Relaxed surfaces of KBa3F4CN5 (Cmme)

Miller indices refer to the conventional cell with roughly a = 8.7 Å, b = 8.7 Å, c = 13.3 Å. A slab's termination, or an adsorbate's site, needn't be the most stable one. Unless it was free, the lattice is the bulk crystal's, which may come from another functional.

A (203) slab (36 Ba, 12 C, 48 F, 12 K and 60 N atoms), relaxed in r2SCAN+rVV10 with the first 56 atoms held:
168
Lattice="8.5572 0 0 -4.2786 18.6051 0 0 0 33.5333" pbc="T T F"
N 6.418 8.603 14.142
F -0.01 13.004 14.101
F 4.289 13.004 14.101
N 6.418 2.796 14.531
Ba 0 10.405 14.596
Ba 4.279 10.405 14.596
F -2.139 16.777 14.695
F 2.139 16.707 14.766
N 0.965 7.626 14.914
N 2.139 7.623 14.911
N 3.314 7.626 14.914
C 6.418 7.729 15.017
K 0 4.831 15.216
K 4.279 4.831 15.216
Ba 2.139 14.106 15.189
Ba -2.139 14.161 15.244
C 6.418 1.933 15.416
N 0.965 2.036 15.519
N 2.139 2.039 15.521
N 3.314 2.036 15.519
F 2.139 11.49 15.738
F -2.139 11.56 15.667
Ba 0 17.863 15.836
Ba 4.279 17.863 15.836
N 6.418 6.866 15.902
N 6.418 1.059 16.291
F 0.01 15.263 16.332
F 4.268 15.263 16.332
N 2.139 5.542 17.242
F 0.01 9.943 17.202
F 4.268 9.943 17.202
N -2.139 18.34 17.632
Ba 0 7.344 17.697
Ba 4.279 7.344 17.697
F 2.139 13.716 17.795
F -2.139 13.646 17.866
N -0.965 4.565 18.015
N 5.243 4.565 18.015
N 6.418 4.562 18.012
C 2.139 4.669 18.117
K 0 1.77 18.317
K 4.279 1.77 18.317
Ba -2.139 11.045 18.29
Ba 2.139 11.1 18.344
C -2.139 17.477 18.517
N 0.965 17.581 18.619
N 2.139 17.583 18.622
N 3.314 17.581 18.619
F 6.418 8.429 18.838
F 2.139 8.499 18.768
Ba 0 14.802 18.937
Ba 4.279 14.802 18.937
N 2.139 3.805 19.002
F -0.01 12.202 19.432
F 4.289 12.202 19.432
N -2.139 16.603 19.392
F 0.028 0.544 7.968
F 4.25 0.544 7.968
N -2.139 14.934 8.338
F 2.139 4.311 8.394
F 6.418 4.167 8.54
Ba -0.115 16.608 8.495
Ba 4.394 16.608 8.495
N 0.963 13.926 8.723
N 2.139 13.926 8.727
N 3.316 13.926 8.723
N 6.418 9.097 8.896
Ba 6.418 1.665 8.98
Ba 2.139 1.802 9.022
C -2.139 13.899 9.012
K -0.142 10.739 9.084
K 4.42 10.739 9.084
N 0.964 8.123 9.399
N 2.139 8.123 9.403
N 3.315 8.123 9.399
F 2.139 17.505 9.417
Ba -0.024 5.409 9.54
Ba 4.302 5.409 9.54
C 6.418 8.063 9.53
F -2.139 17.778 9.518
N -2.139 12.891 9.718
F -0.017 2.797 10.127
F 4.296 2.797 10.127
N 6.418 6.996 10.195
N 2.139 11.663 10.97
F -0.001 16.119 10.998
F 4.279 16.119 10.998
N 2.139 5.723 11.37
F 6.418 1.199 11.522
Ba 0.007 13.451 11.483
Ba 4.272 13.451 11.483
F 2.139 1.193 11.609
N -2.139 10.719 11.876
N -0.966 10.721 11.878
N 5.244 10.721 11.878
C 2.139 10.815 11.875
K -0.05 7.855 12.098
K 4.328 7.855 12.098
Ba -2.139 17.2 12.134
Ba 2.139 17.23 12.15
C 2.139 4.917 12.302
N -0.965 5.049 12.384
N 5.244 5.049 12.384
N 6.418 5.05 12.388
F 2.139 14.632 12.549
F -2.139 14.57 12.614
Ba 0.002 2.343 12.725
Ba 4.276 2.343 12.725
N 2.139 9.986 12.789
N 2.139 4.094 13.23
F -0.002 18.334 13.228
F 4.281 18.334 13.228
N 6.418 2.507 20.304
F -0.002 6.873 20.305
F 4.281 6.873 20.305
N 2.139 15.22 20.744
Ba -0.002 4.258 20.808
Ba 4.281 4.258 20.808
F -2.139 10.636 20.919
F 2.139 10.574 20.984
N 0.965 1.552 21.149
N 2.139 1.551 21.145
N 3.314 1.552 21.149
C 6.418 1.684 21.231
Ba 2.139 7.976 21.383
Ba 6.418 8.006 21.399
K -0.05 17.351 21.435
K 4.328 17.351 21.435
C 2.139 14.391 21.658
N -3.313 14.485 21.655
N -2.139 14.487 21.657
N -0.966 14.485 21.655
F 6.418 5.408 21.924
F 2.139 5.403 22.011
Ba 0.007 11.755 22.05
Ba 4.272 11.755 22.05
N 6.418 0.878 22.164
F -0.001 9.087 22.535
F 4.279 9.087 22.535
N 2.139 13.543 22.564
N -2.139 18.21 23.338
F 0.017 3.805 23.406
F 4.262 3.805 23.406
N -2.139 12.315 23.815
Ba 0.024 1.192 23.993
Ba 4.255 1.192 23.993
F 6.418 7.428 24.015
C -2.139 17.143 24.003
F 2.139 7.701 24.117
N 0.964 17.083 24.134
N 2.139 17.083 24.13
N 3.315 17.083 24.134
K -0.142 14.468 24.449
K 4.42 14.468 24.449
Ba 6.418 4.799 24.511
C -2.139 11.307 24.522
Ba 2.139 4.937 24.553
N -2.139 16.109 24.637
N 0.963 11.28 24.811
N 2.139 11.28 24.807
N 3.316 11.28 24.811
F 2.139 2.435 24.993
Ba -0.115 8.598 25.038
Ba 4.394 8.598 25.038
F 6.418 2.29 25.139
N -2.139 10.272 25.195
F -0.028 6.057 25.566
F 4.307 6.057 25.566
